Relaxed point defects in DyNbO4 (I41/a)

Each is one defect in a periodic cell, named by the atoms that it adds and removes. Nearby atoms may have rearranged, and its site needn't be the most stable one. Unless it was free, the lattice is the bulk crystal's, which may come from another functional.

One Dy vacancy (Dy9Nb10O40, charge -3), loosely relaxed in r2SCAN:
59
Lattice="7.7867 2.5956 -5.4826 -2.5956 7.7867 -5.4826 7.7867 2.5956 5.4826" pbc="T T T"
O 6.347 10.232 -7.904
O 4.346 7.589 -7.768
Nb 5.226 9.056 -6.954
Dy 7.719 6.458 -6.799
O 1.494 8.233 -5.943
O 6.525 8.205 -5.873
O 9.125 10.116 -5.892
O 6.255 5.536 -5.276
O -1.063 7.435 -5.281
O 9.007 7.521 -5.103
O 11.757 10.641 -5.106
O 6.558 10.825 -5.114
O 1.289 5.643 -5.014
O 3.906 7.33 -5.015
Nb 10.322 6.434 -4.221
Nb 10.442 11.728 -4.223
Dy 2.5 3.912 -4.108
Dy 2.691 9.059 -4.108
Dy 7.811 9.176 -4.12
Nb 5.242 6.425 -4.003
Nb -0.051 6.545 -4.007
O 11.228 7.772 -3.213
O 9.541 10.389 -3.215
O -0.984 5.098 -3.145
O 4.152 5.112 -3.124
O 1.038 7.859 -3.124
O 6.179 7.874 -3.142
O 6.137 2.36 -2.948
O 9.432 5.423 -2.949
O 3.469 2.627 -2.355
O 12.102 5.151 -2.356
O 6.628 5.335 -2.419
O 13.902 7.66 -2.391
O 6.863 10.503 -2.395
O 1.559 5.224 -2.336
O 3.634 7.741 -2.339
O 8.635 7.979 -2.284
Nb 7.754 6.512 -1.473
Dy 5.216 3.823 -1.427
Dy 10.356 3.957 -1.429
Nb 2.596 6.485 -1.375
Dy 10.384 9.08 -1.373
Nb 2.622 1.327 -1.273
Nb 12.952 6.451 -1.275
Dy 5.258 9.107 -1.32
O 11.484 7.33 -0.46
O 6.612 2.219 -0.352
O 3.852 5.449 -0.408
O 8.958 5.56 -0.351
O 6.455 7.361 -0.389
O 1.447 2.451 -0.325
O 14.13 5.33 -0.326
O 3.982 2.905 0.397
O 6.416 4.739 0.373
O 11.59 4.874 0.397
Nb 7.786 3.89 1.367
Dy 5.169 6.391 1.362
O 6.936 2.523 2.365
O 8.635 5.258 2.365

One Nb vacancy (Dy10Nb9O40, charge -5), relaxed in r2SCAN:
59
Lattice="7.7867 2.5956 -5.4826 -2.5956 7.7867 -5.4826 7.7867 2.5956 5.4826" pbc="T T T"
O 6.068 10.346 -7.882
O 4.205 7.994 -7.834
Dy 7.919 6.401 -6.931
Nb 5.238 9.259 -6.587
O 6.374 7.83 -5.898
O 1.089 8.097 -5.883
O 8.983 9.866 -5.893
O 6.418 10.322 -5.337
O 1.431 5.493 -5.117
O 6.674 5.53 -5.112
O -1.488 7.445 -5.111
O 9.123 7.359 -5.066
O 3.764 7.487 -5.118
O 11.64 10.808 -5.067
Nb 5.196 6.442 -4.355
Nb -0.005 6.537 -4.358
Dy 2.72 3.803 -4.112
Dy 7.787 3.893 -4.118
Dy 7.696 8.959 -4.124
Dy 2.47 9.176 -4.112
Nb 10.334 6.484 -3.878
Nb 10.43 11.685 -3.88
O -0.743 5.209 -3.227
O 4.317 5.233 -3.169
O 0.868 7.75 -3.17
O 5.934 7.77 -3.226
O 6.146 2.785 -3.125
O 9.421 5.006 -3.122
O 11.38 7.919 -3.118
O 9.384 10.253 -3.117
O 6.903 5.229 -2.404
O 8.773 7.583 -2.351
O 13.949 7.993 -2.389
O 6.814 10.175 -2.39
O 3.848 2.48 -2.336
O 1.813 5.087 -2.34
O 11.722 5.307 -2.337
O 3.376 7.889 -2.342
Nb 2.42 1.346 -1.646
Nb 13.153 6.44 -1.645
Dy 5.058 9.171 -1.451
Nb 2.597 6.488 -1.376
Dy 10.382 9.086 -1.376
Dy 10.293 3.76 -1.303
Dy 5.278 4.025 -1.304
Nb 7.739 6.312 -1.11
O 1.335 2.177 -0.351
O 6.281 2.269 -0.363
O 9.292 5.517 -0.365
O 14.239 5.609 -0.352
O 3.998 5.706 -0.411
O 11.886 7.473 -0.402
O 6.606 7.743 -0.417
O 6.561 5.252 0.144
O 3.875 3.15 0.474
O 11.698 4.638 0.473
Dy 5.284 6.615 1.358
O 6.425 2.666 2.585
O 9.144 5.12 2.585

One Nb vacancy (Dy10Nb9O40, charge -4, atomic moments summing to 0.8 μB), loosely relaxed in r2SCAN:
59
Lattice="7.7867 2.5956 -5.4826 -2.5956 7.7867 -5.4826 7.7867 2.5956 5.4826" pbc="T T T"
O 4.227 7.901 -7.863
O 6.074 10.391 -7.819
Dy 7.92 6.426 -6.947
Nb 5.142 9.173 -6.74
O 1.107 8.085 -5.895
O 6.482 8.058 -5.904
O 8.954 9.894 -5.874
O 3.821 7.48 -5.161
O 6.429 10.352 -5.243
O 1.403 5.473 -5.117
O 6.655 5.624 -5.132
O 9.148 7.383 -5.081
O -1.488 7.456 -5.083
O 11.614 10.789 -5.088
Nb -0.008 6.542 -4.337
Nb 5.185 6.451 -4.286
Dy 2.678 3.796 -4.103
Dy 7.767 3.923 -4.12
Dy 2.516 9.167 -4.101
Dy 7.77 8.928 -4.021
Nb 10.362 6.455 -3.942
Nb 10.397 11.684 -3.932
O -0.789 5.234 -3.214
O 4.311 5.192 -3.182
O 0.869 7.76 -3.171
O 5.941 7.798 -3.208
O 6.201 2.69 -3.092
O 9.414 5.036 -3.125
O 11.372 7.873 -3.131
O 9.427 10.245 -3.112
O 3.841 2.474 -2.357
O 1.791 5.124 -2.353
O 6.865 5.25 -2.436
O 11.759 5.276 -2.365
O 3.397 7.847 -2.354
O 13.939 8.003 -2.389
O 6.835 10.197 -2.354
O 8.741 7.601 -2.344
Nb 2.431 1.363 -1.597
Nb 13.136 6.459 -1.636
Dy 10.362 9.027 -1.361
Dy 5.051 9.192 -1.44
Dy 10.347 3.815 -1.342
Dy 5.271 4.001 -1.322
Nb 2.571 6.495 -1.348
Nb 7.715 6.309 -1.116
O 6.331 2.262 -0.362
O 9.258 5.491 -0.361
O 3.974 5.667 -0.415
O 11.855 7.433 -0.417
O 6.58 7.714 -0.407
O 1.342 2.212 -0.311
O 14.22 5.64 -0.328
O 6.552 5.219 0.116
O 3.912 3.105 0.442
O 11.679 4.665 0.451
Dy 5.287 6.573 1.315
O 6.445 2.651 2.608
O 9.128 5.128 2.614

One interstitial O atom (Dy10Nb10O41, charge -3, atomic moments summing to 0.9 μB), loosely relaxed in r2SCAN:
61
Lattice="7.7867 2.5956 -5.4826 -2.5956 7.7867 -5.4826 7.7867 2.5956 5.4826" pbc="T T T"
O 4.226 7.756 -7.879
O 6.067 10.325 -7.881
Dy 7.802 6.431 -6.84
Nb 5.136 9.059 -6.843
O 6.423 8.1 -5.851
O 1.247 8.205 -5.889
O 9.03 10.207 -5.865
O 3.887 4.94 -5.734
O 6.399 5.431 -5.212
O 6.427 10.727 -5.174
O -1.406 7.361 -5.13
O 3.864 7.502 -5.114
O 11.748 10.78 -5.143
O 1.411 5.679 -5
O 8.568 7.065 -4.906
O 10.452 8.664 -4.555
Dy 7.793 3.893 -4.173
Nb 5.165 6.461 -4.192
Dy 7.928 9.047 -4.192
Nb 10.347 11.697 -4.227
Dy 2.583 3.968 -4.06
Nb -0.084 6.457 -4.142
Nb 10.334 6.658 -4.054
Dy 2.489 9.083 -4.075
O 6.089 2.579 -3.204
O 4.294 5.157 -3.192
O 0.776 7.836 -3.187
O -0.926 5.097 -3.125
O 9.356 5.151 -3.094
O 6.193 7.645 -3.103
O 9.327 10.601 -3.045
O 11.607 7.609 -2.748
O 6.799 10.291 -2.456
O 6.857 5.076 -2.384
O 8.847 7.838 -2.38
O 3.516 2.731 -2.312
O 12.083 5.075 -2.252
O 3.442 7.78 -2.343
O 1.733 5.174 -2.128
Nb 2.592 1.274 -1.534
Nb 7.817 6.455 -1.509
Dy 5.204 3.877 -1.377
Dy 10.309 3.933 -1.407
Dy 5.163 8.999 -1.427
Dy 10.411 9.098 -1.365
Nb 12.899 6.54 -1.35
Nb 2.707 6.469 -1.099
O 4.488 5.814 -0.708
O 1.274 2.09 -0.471
O 14.251 5.484 -0.453
O 6.396 2.2 -0.423
O 9.106 5.659 -0.396
O 6.694 7.469 -0.386
O 6.572 4.788 0.4
O 11.622 4.956 0.385
O 3.973 3.14 0.495
Nb 7.793 3.835 1.44
Dy 5.073 6.365 1.372
O 6.86 2.429 2.282
O 8.852 5.139 2.37
O 6.314 5.016 3.074

One interstitial Dy atom (Dy11Nb10O40, charge +2, atomic moments summing to 1 μB), loosely relaxed in r2SCAN:
61
Lattice="7.7867 2.5956 -5.4826 -2.5956 7.7867 -5.4826 7.7867 2.5956 5.4826" pbc="T T T"
O 4.19 7.667 -7.873
O 6.168 10.242 -7.862
Nb 5.16 8.983 -6.871
Dy 7.844 6.464 -6.772
O 8.969 9.795 -5.984
O 1.289 8.152 -5.933
O 6.417 8.051 -5.757
O 6.542 5.532 -5.06
O 1.278 5.562 -5.114
O -1.354 7.446 -5.06
O 3.909 7.418 -5.113
O 6.461 10.755 -5.102
O 9.165 7.288 -4.923
O 11.592 10.879 -4.926
Dy 10.379 9.085 -4.449
Dy 2.522 3.906 -4.172
Dy 2.665 9.073 -4.172
Dy 7.785 3.894 -4.1
Nb 10.447 6.111 -4.08
Nb -0.069 6.463 -4.101
Nb 5.256 6.515 -4.102
Dy 7.498 9.104 -4.076
Nb 10.315 12.058 -4.082
O 11.413 7.604 -3.21
O 9.346 10.566 -3.214
O 4.14 5.305 -3.145
O 1.044 7.678 -3.147
O 6.193 2.791 -3.034
O 9.376 4.996 -3.035
O -0.94 5.173 -2.999
O 6.124 7.807 -3.001
O 3.664 2.637 -2.514
O 11.905 5.151 -2.514
O 1.599 4.988 -2.427
O 6.806 5.332 -2.381
O 8.782 7.906 -2.388
O 3.585 7.993 -2.424
O 13.985 7.779 -2.341
O 6.775 10.39 -2.343
Nb 2.596 6.489 -1.807
Nb 2.659 1.333 -1.495
Nb 12.912 6.454 -1.493
Dy 10.367 3.764 -1.364
Dy 5.204 4.022 -1.363
Nb 7.813 6.59 -1.388
Dy 5.132 9.11 -1.289
Dy 10.381 9.083 -1.224
O 4.004 5.775 -0.498
O 6.523 2.218 -0.403
O 9.051 5.572 -0.407
O 11.689 7.424 -0.445
O 1.459 2.247 -0.315
O 14.113 5.54 -0.314
O 6.555 7.522 -0.273
O 3.985 2.897 0.241
O 11.588 4.894 0.238
O 6.517 4.823 0.379
Nb 7.784 3.893 1.427
Dy 5.476 6.469 1.408
O 6.769 2.66 2.433
O 8.798 5.13 2.431

One interstitial Nb atom (Dy10Nb11O40, charge +5), loosely relaxed in r2SCAN:
61
Lattice="7.7867 2.5956 -5.4826 -2.5956 7.7867 -5.4826 7.7867 2.5956 5.4826" pbc="T T T"
O 4.241 7.867 -7.763
O 6.186 10.251 -7.838
Dy 7.809 6.432 -6.758
Nb 5.234 9.067 -6.72
O 9.179 9.718 -6.175
O 1.345 8.162 -5.936
O 6.432 7.949 -5.649
O 6.453 5.387 -5.096
O 1.341 5.51 -5.087
O 3.895 7.445 -5.121
O -1.283 7.573 -5.118
O 6.522 10.594 -5.114
O 9.143 7.467 -4.875
O 11.637 10.665 -4.88
Nb 10.402 9.054 -4.824
Dy 2.511 3.731 -4.191
Nb -0.086 6.416 -4.227
Nb 5.28 6.544 -4.182
Dy 2.683 9.191 -4.194
Dy 7.773 3.875 -4.039
Nb 10.388 6.14 -4.011
Nb 10.371 11.975 -4.015
Dy 7.53 8.995 -3.926
O 11.267 7.924 -3.425
O 9.532 10.188 -3.415
O 4.056 5.331 -3.225
O 1.129 7.605 -3.204
O 6.157 2.784 -2.994
O 9.392 4.963 -2.991
O -0.845 5.229 -2.961
O 6.114 7.718 -2.937
O 3.686 2.372 -2.533
O 11.875 5.348 -2.546
O 3.612 8.041 -2.489
O 1.663 4.826 -2.41
O 6.774 5.275 -2.356
Nb 2.58 6.467 -2.261
O 8.778 7.659 -2.272
O 13.858 7.842 -2.237
O 6.902 10.309 -2.248
Dy 10.368 3.755 -1.365
Dy 5.184 3.991 -1.367
Nb 12.99 6.429 -1.358
Nb 2.585 1.312 -1.33
Nb 7.744 6.468 -1.262
Dy 5.169 9.109 -1.295
Dy 10.398 9.06 -1.324
O 3.82 5.823 -0.7
O 11.616 7.328 -0.481
O 6.566 2.382 -0.305
O 8.989 5.371 -0.309
O 1.45 2.403 -0.171
O 14.105 5.344 -0.182
O 6.578 7.61 -0.172
O 3.916 2.984 0.273
O 11.633 4.727 0.287
O 6.433 4.946 0.369
Nb 7.775 3.878 1.268
Dy 5.483 6.57 1.562
O 8.719 5.005 2.448
O 6.822 2.753 2.462

One interstitial Nb atom (Dy10Nb11O40, charge +4, atomic moments summing to 0.9 μB), loosely relaxed in r2SCAN:
61
Lattice="7.7867 2.5956 -5.4826 -2.5956 7.7867 -5.4826 7.7867 2.5956 5.4826" pbc="T T T"
O 4.256 7.839 -7.783
O 6.166 10.259 -7.834
Dy 7.808 6.446 -6.775
Nb 5.218 9.057 -6.73
O 9.033 9.778 -6.098
O 1.334 8.146 -5.945
O 6.451 7.97 -5.691
O 6.464 5.397 -5.109
O 1.323 5.503 -5.123
O 3.905 7.446 -5.14
O -1.281 7.56 -5.124
O 6.489 10.613 -5.104
O 9.163 7.456 -4.897
O 11.612 10.679 -4.9
Nb 10.395 9.06 -4.848
Dy 2.523 3.788 -4.181
Nb -0.049 6.441 -4.209
Nb 5.249 6.511 -4.175
Dy 2.668 9.138 -4.181
Dy 7.777 3.873 -4.053
Nb 10.416 6.152 -4.01
Dy 7.533 9 -3.965
Nb 10.342 11.97 -4.015
O 11.264 7.914 -3.401
O 9.528 10.203 -3.389
O 4.095 5.306 -3.209
O 1.097 7.625 -3.193
O 6.164 2.764 -3.008
O 9.39 4.982 -3.007
O -0.841 5.211 -3.001
O 6.093 7.729 -2.979
O 3.689 2.375 -2.525
O 11.874 5.349 -2.533
O 3.581 8.032 -2.459
O 1.673 4.856 -2.402
O 6.796 5.266 -2.355
O 8.758 7.684 -2.298
O 13.883 7.828 -2.271
O 6.88 10.315 -2.276
Nb 2.588 6.468 -2.043
Dy 10.348 3.767 -1.359
Dy 5.208 3.976 -1.359
Nb 13 6.437 -1.364
Nb 2.575 1.304 -1.34
Nb 7.759 6.477 -1.27
Dy 5.171 9.09 -1.303
Dy 10.396 9.061 -1.35
O 3.961 5.77 -0.624
O 11.637 7.357 -0.483
O 6.545 2.347 -0.301
O 9.014 5.403 -0.31
O 1.444 2.391 -0.196
O 14.116 5.358 -0.201
O 6.555 7.583 -0.211
O 3.923 2.954 0.278
O 11.63 4.772 0.286
O 6.473 4.922 0.378
Nb 7.777 3.875 1.317
Dy 5.47 6.555 1.518
O 6.805 2.732 2.476
O 8.746 5.023 2.462

O in place of one Dy atom (Dy9Nb10O41, charge +1), loosely relaxed in r2SCAN:
60
Lattice="7.7867 2.5956 -5.4826 -2.5956 7.7867 -5.4826 7.7867 2.5956 5.4826" pbc="T T T"
O 4.292 7.603 -7.816
O 6.301 10.165 -7.776
Dy 7.92 6.491 -6.775
Nb 5.255 8.926 -6.843
O 3.87 9.917 -6.076
O 1.161 8.211 -5.825
O 6.51 7.989 -5.717
O 9.06 10.229 -5.726
O 6.222 5.356 -5.496
O 11.532 10.609 -5.154
O 3.907 7.406 -5.074
O 9.16 7.644 -5.066
O 6.432 10.739 -5.076
O 1.164 5.725 -4.947
O -1.937 7.308 -4.901
O 7.435 3.101 -4.421
Nb 10.501 6.459 -4.283
Nb 10.122 11.637 -4.268
Nb 5.265 6.43 -4.171
Dy 2.531 4.054 -4.076
Dy 2.648 9.025 -4.146
Nb -0.191 6.654 -3.975
Dy 7.712 9.078 -4.042
O 6.437 2.506 -3.545
O 4.343 5.138 -3.194
O 6.09 7.781 -3.098
O 0.881 7.928 -3.119
O 9.35 10.393 -3.067
O -0.858 5.168 -3.023
O 9.867 5.349 -3.001
O 11.598 7.6 -3.012
O 3.964 2.512 -2.489
O 6.875 5.343 -2.41
O 3.47 7.705 -2.348
O 8.703 7.876 -2.296
O 1.739 5.251 -2.237
O 6.788 10.377 -2.217
O 12.409 5.038 -1.961
Nb 2.678 1.413 -1.541
Nb 12.865 6.972 -1.481
Dy 5.077 9.033 -1.459
Dy 5.373 3.952 -1.429
Dy 10.236 3.931 -1.318
Nb 7.734 6.571 -1.321
Dy 10.23 9.182 -1.308
Nb 2.604 6.533 -1.157
O 13.487 5.129 -0.91
O 1.738 2.552 -0.36
O 11.443 7.516 -0.4
O 3.96 5.461 -0.332
O 9.013 5.634 -0.283
O 6.437 7.593 -0.32
O 6.573 4.894 0.309
O 4.236 3.016 0.477
O 11.354 4.862 0.476
Dy 5.233 6.536 1.328
Nb 7.819 3.99 1.421
O 6.91 2.545 2.2
O 8.986 5.142 2.501
O 6.405 5.219 2.928

O in place of one Dy atom (Dy9Nb10O41, charge -1), loosely relaxed in r2SCAN:
60
Lattice="7.7867 2.5956 -5.4826 -2.5956 7.7867 -5.4826 7.7867 2.5956 5.4826" pbc="T T T"
O 4.359 7.687 -7.779
O 5.763 10.353 -7.839
Dy 7.815 6.461 -6.839
Nb 5.083 8.863 -6.545
O 1.486 8.168 -5.913
O 6.733 8.261 -5.919
O 9.198 10.22 -5.847
O -1.062 7.487 -5.382
O 6.398 5.63 -5.219
O 6.408 10.723 -5.197
O 1.439 5.613 -5.084
O 4.148 7.528 -5.118
O 9.161 7.604 -5.133
O 11.772 10.684 -5.131
Nb 10.32 11.653 -4.388
Nb 10.342 6.449 -4.166
Nb 0 6.476 -4.218
Dy 2.564 3.89 -4.114
Dy 2.594 9.049 -4.072
Dy 7.844 9.188 -4.111
Nb 5.338 6.388 -3.95
O 7.491 2.846 -3.504
O -0.911 5.182 -3.191
O 11.342 7.751 -3.165
O 9.596 10.396 -3.211
O 6.113 2.546 -3.079
O 4.171 5.119 -3.142
O 0.787 7.823 -3.122
O 6.203 7.91 -3.126
O 9.34 5.43 -2.967
O 6.867 10.542 -2.472
O 3.616 2.542 -2.401
O 11.977 5.143 -2.41
O 6.577 5.408 -2.382
O 3.561 7.722 -2.388
O 13.972 7.74 -2.386
O 1.64 5.217 -2.345
O 8.71 7.987 -2.333
Dy 10.253 3.963 -1.454
Nb 7.797 6.545 -1.492
Dy 5.18 3.889 -1.354
Nb 12.945 6.456 -1.42
Dy 5.249 9.147 -1.356
Dy 10.44 9.052 -1.396
Nb 2.645 1.313 -1.288
Nb 2.614 6.461 -1.337
O 1.488 2.466 -0.373
O 14.012 5.328 -0.372
O 3.95 5.527 -0.394
O 8.962 5.568 -0.37
O 11.629 7.374 -0.434
O 6.569 7.463 -0.36
O 6.411 2.253 -0.282
O 11.464 4.819 0.327
O 3.932 2.912 0.391
O 6.445 4.792 0.397
Nb 7.772 3.901 1.391
Dy 5.243 6.458 1.367
O 8.704 5.253 2.332
O 6.838 2.587 2.417

O in place of one Dy atom (Dy9Nb10O41, charge -3), loosely relaxed in r2SCAN:
60
Lattice="7.7867 2.5956 -5.4826 -2.5956 7.7867 -5.4826 7.7867 2.5956 5.4826" pbc="T T T"
O 6.369 10.272 -7.977
O 4.352 7.577 -7.752
Nb 5.278 9.058 -7.019
Dy 7.755 6.495 -6.833
O 1.575 8.23 -5.979
O 9.253 10.15 -5.972
O 6.601 8.287 -5.937
O 4.092 9.997 -5.845
O -0.994 7.485 -5.317
O 9.093 7.569 -5.155
O 11.875 10.616 -5.077
O 6.657 10.824 -5.142
O 1.293 5.63 -5.023
O 3.979 7.269 -5.011
O 6.726 5.952 -4.879
O 5.764 4.845 -4.777
Nb 10.51 11.704 -4.282
Nb 10.332 6.418 -4.231
Dy 2.475 3.874 -4.115
Dy 2.726 9.061 -4.129
Dy 7.856 9.171 -4.141
Nb -0.033 6.539 -4.026
Nb 5.118 6.498 -3.749
O 9.589 10.364 -3.289
O 11.261 7.728 -3.217
O 1.086 7.842 -3.176
O -1.028 5.141 -3.131
O 6.238 7.945 -3.07
O 6.146 2.331 -2.96
O 9.405 5.43 -2.96
O 3.946 5.147 -2.932
O 3.456 2.598 -2.379
O 12.096 5.118 -2.431
O 1.472 5.231 -2.362
O 3.763 7.657 -2.367
O 6.904 10.547 -2.426
O 6.5 5.384 -2.264
O 8.682 7.975 -2.311
O 13.822 7.728 -2.096
Dy 10.386 3.934 -1.474
Nb 7.772 6.536 -1.469
Dy 5.206 3.765 -1.405
Nb 2.645 6.371 -1.401
Dy 10.404 9.066 -1.404
Dy 5.325 9.12 -1.308
Nb 2.652 1.316 -1.247
Nb 12.849 6.372 -1.213
O 11.297 7.238 -0.53
O 14.105 5.182 -0.402
O 8.905 5.498 -0.354
O 1.464 2.474 -0.346
O 3.872 5.41 -0.346
O 6.543 7.383 -0.322
O 3.971 2.844 0.375
O 11.645 4.909 0.35
O 6.356 4.661 0.48
Nb 7.838 3.838 1.318
Dy 5.194 6.364 1.413
O 6.978 2.509 2.35
O 8.553 5.268 2.328

O in place of one Dy atom (Dy9Nb10O41, charge -5), loosely relaxed in r2SCAN:
60
Lattice="7.7867 2.5956 -5.4826 -2.5956 7.7867 -5.4826 7.7867 2.5956 5.4826" pbc="T T T"
O 6.512 10.06 -8.016
O 4.332 7.66 -7.772
Nb 5.189 9.149 -6.993
Dy 7.65 6.391 -6.892
O 6.459 8.178 -5.988
O 1.522 8.254 -5.966
O 9.224 10.065 -5.94
O 3.914 9.93 -5.802
O 6.214 5.548 -5.301
O -1.025 7.374 -5.29
O 8.898 7.402 -5.123
O 6.74 10.718 -5.117
O 11.888 10.749 -5.124
O 1.376 5.69 -5.017
O 3.812 7.338 -5.05
Nb 10.512 11.735 -4.265
Nb 10.266 6.425 -4.247
Dy 2.508 3.915 -4.087
Nb 5.222 6.516 -4.069
Dy 2.697 9.106 -4.108
Dy 7.888 9.133 -4.148
Nb -0.025 6.479 -4.017
O -0.954 4.961 -3.293
O 11.151 7.79 -3.273
O 6.12 8.037 -3.322
O 9.623 10.372 -3.278
O 3.995 5.293 -3.132
O 1.142 7.782 -3.125
O 6.197 2.397 -2.987
O 9.386 5.34 -3.003
O 6.406 5.513 -2.624
O 3.527 2.652 -2.41
O 1.467 5.163 -2.367
O 12.059 5.177 -2.412
O 3.687 7.87 -2.366
O 7.051 10.424 -2.358
O 13.74 7.743 -2.339
O 8.641 7.828 -2.309
Nb 2.606 6.498 -1.579
Dy 5.349 3.901 -1.465
Nb 7.799 6.276 -1.53
Dy 10.247 3.91 -1.449
Dy 5.354 9.147 -1.421
Dy 10.353 9.06 -1.37
Nb 2.675 1.364 -1.306
Nb 12.919 6.439 -1.281
O 7.742 4.077 -1.199
O 3.758 5.517 -0.469
O 6.519 7.252 -0.524
O 11.472 7.34 -0.459
O 1.376 2.387 -0.412
O 14.204 5.364 -0.417
O 9.158 5.686 -0.277
O 3.875 2.893 0.326
O 11.694 4.89 0.34
O 6.101 4.714 0.502
Nb 7.785 3.914 0.997
Dy 5.102 6.42 1.334
O 7.045 2.629 2.223
O 8.563 5.159 2.239

O in place of one Dy atom (Dy9Nb10O41, charge +2, atomic moments summing to 0.9 μB), loosely relaxed in r2SCAN:
60
Lattice="7.7867 2.5956 -5.4826 -2.5956 7.7867 -5.4826 7.7867 2.5956 5.4826" pbc="T T T"
O 5.718 10.082 -10.379
O 4.261 7.754 -7.866
O 6.212 10.127 -7.765
Dy 7.941 6.451 -6.77
Nb 5.228 8.939 -6.733
O 1.163 8.179 -5.836
O 6.533 7.917 -5.709
O 9.058 10.212 -5.719
O 6.292 5.271 -5.471
O 3.94 7.469 -5.124
O 9.169 7.628 -5.069
O 6.399 10.676 -5.089
O 11.542 10.656 -5.146
O 1.239 5.681 -4.97
Nb 10.077 11.57 -4.281
O 7.585 3.238 -4.167
Nb 5.27 6.41 -4.235
Nb 10.49 6.462 -4.245
Dy 2.606 9.02 -4.156
Dy 2.572 4.012 -4.071
Nb -0.171 6.568 -4.076
Dy 7.692 9.015 -4.03
O 6.389 2.801 -3.71
O 4.363 5.161 -3.192
O 0.828 7.852 -3.157
O -0.791 5.142 -3.061
O 6.055 7.733 -3.092
O 9.316 10.342 -3.079
O 9.865 5.283 -3.024
O 11.563 7.64 -2.974
O 4.007 2.482 -2.515
O 6.923 5.332 -2.356
O 3.412 7.71 -2.362
O 8.711 7.824 -2.289
O 1.779 5.187 -2.236
O 6.787 10.328 -2.184
O 12.402 5.023 -1.963
Nb 2.681 1.382 -1.563
Nb 12.884 6.955 -1.481
Dy 5.038 9.014 -1.505
Dy 5.34 3.998 -1.397
Dy 10.203 3.875 -1.339
Nb 7.73 6.574 -1.258
Dy 10.263 9.156 -1.34
Nb 2.592 6.504 -1.171
O 13.471 5.102 -0.932
O 6.436 2.209 -0.577
O 1.755 2.511 -0.368
O 11.518 7.555 -0.35
O 3.984 5.517 -0.329
O 9.038 5.607 -0.286
O 6.481 7.751 -0.258
O 6.579 4.985 0.314
O 11.353 4.826 0.447
O 4.236 3.056 0.51
Dy 5.219 6.575 1.348
Nb 7.809 3.99 1.386
O 6.892 2.564 2.191
O 8.994 5.093 2.482
O 6.384 5.232 2.929

O in place of one Dy atom (Dy9Nb10O41, charge -2, atomic moments summing to 0.9 μB), loosely relaxed in r2SCAN:
60
Lattice="7.7867 2.5956 -5.4826 -2.5956 7.7867 -5.4826 7.7867 2.5956 5.4826" pbc="T T T"
O 6.356 10.239 -7.964
O 4.344 7.589 -7.755
Nb 5.275 9.044 -6.988
Dy 7.797 6.489 -6.897
O 1.579 8.211 -5.979
O 9.212 10.125 -5.954
O 6.583 8.207 -5.917
O 4.076 9.99 -5.827
O -0.984 7.491 -5.301
O 9.09 7.56 -5.161
O 6.613 10.79 -5.151
O 1.313 5.596 -5.052
O 11.847 10.645 -5.071
O 4.004 7.277 -4.99
O 6.719 5.956 -4.882
O 5.821 4.945 -4.831
Nb 10.487 11.712 -4.251
Nb 10.327 6.409 -4.23
Dy 2.511 3.857 -4.134
Dy 2.695 9.054 -4.141
Dy 7.854 9.176 -4.142
Nb -0.013 6.509 -4.044
Nb 5.058 6.582 -3.63
O 9.581 10.361 -3.267
O 11.276 7.692 -3.189
O 1.097 7.798 -3.165
O -1.008 5.122 -3.148
O 6.141 2.376 -2.965
O 9.376 5.405 -2.993
O 6.207 7.999 -3.036
O 3.963 5.152 -2.911
O 12.05 5.087 -2.458
O 3.466 2.597 -2.385
O 1.495 5.215 -2.378
O 6.896 10.551 -2.424
O 6.502 5.413 -2.315
O 3.754 7.664 -2.336
O 8.681 7.957 -2.32
O 13.856 7.728 -2.136
Dy 10.353 3.907 -1.481
Nb 7.776 6.538 -1.453
Dy 5.212 3.772 -1.391
Nb 2.609 6.364 -1.37
Dy 10.415 9.047 -1.4
Nb 12.875 6.335 -1.31
Dy 5.323 9.165 -1.265
Nb 2.66 1.315 -1.25
O 11.449 7.285 -0.479
O 1.444 2.456 -0.362
O 14.119 5.258 -0.382
O 8.95 5.504 -0.383
O 3.86 5.424 -0.33
O 6.534 7.393 -0.326
O 11.639 4.879 0.33
O 3.958 2.839 0.362
O 6.376 4.688 0.45
Nb 7.817 3.828 1.324
Dy 5.183 6.378 1.406
O 8.58 5.263 2.29
O 6.919 2.54 2.386

O in place of one Dy atom (Dy9Nb10O41, charge -4, atomic moments summing to 0.9 μB), relaxed in r2SCAN:
60
Lattice="7.7867 2.5956 -5.4826 -2.5956 7.7867 -5.4826 7.7867 2.5956 5.4826" pbc="T T T"
O 6.396 10.134 -7.937
O 4.306 7.55 -7.783
Nb 5.215 9.001 -6.994
Dy 7.664 6.404 -6.884
O 1.565 8.236 -5.993
O 6.51 8.172 -5.914
O 9.211 10.117 -5.928
O 6.268 5.522 -5.292
O -1.03 7.367 -5.275
O 8.932 7.453 -5.168
O 3.932 7.429 -5.054
O 11.868 10.669 -5.124
O 6.727 10.806 -5.067
O 1.346 5.734 -4.978
Nb 10.279 6.432 -4.302
Nb 10.492 11.71 -4.293
Dy 7.861 9.16 -4.158
Dy 2.488 3.931 -4.132
Nb 5.214 6.413 -4.065
Dy 2.69 9.089 -4.134
Nb -0.041 6.518 -3.965
O 11.18 7.736 -3.255
O 9.577 10.396 -3.281
O -1.046 5.049 -3.2
O 6.247 7.809 -3.177
O 3.98 5.234 -3.119
O 9.35 5.336 -3.139
O 1.074 7.867 -3.116
O 6.136 2.338 -2.973
O 6.406 5.316 -2.617
O 3.432 2.638 -2.43
O 1.434 5.224 -2.384
O 12.08 5.195 -2.41
O 3.668 7.8 -2.371
O 8.664 7.965 -2.358
O 6.969 10.429 -2.359
O 13.826 7.658 -2.343
Nb 7.705 6.422 -1.708
Dy 5.188 3.828 -1.476
Dy 10.278 3.976 -1.46
Nb 2.583 6.49 -1.519
Dy 10.353 9.031 -1.38
Dy 5.329 9.091 -1.374
Nb 2.667 1.318 -1.299
Nb 12.931 6.421 -1.245
O 8.013 4.546 -0.922
O 9.403 6.009 -0.649
O 1.355 2.385 -0.482
O 3.736 5.446 -0.453
O 6.526 7.189 -0.475
O 6.665 2.252 -0.386
O 14.201 5.31 -0.401
O 11.567 7.434 -0.378
O 3.858 2.817 0.281
O 11.69 4.933 0.322
O 6.017 4.545 0.522
Nb 7.711 3.838 1.118
Dy 5.122 6.349 1.348
O 8.493 5.269 2.078
O 7.038 2.471 2.268
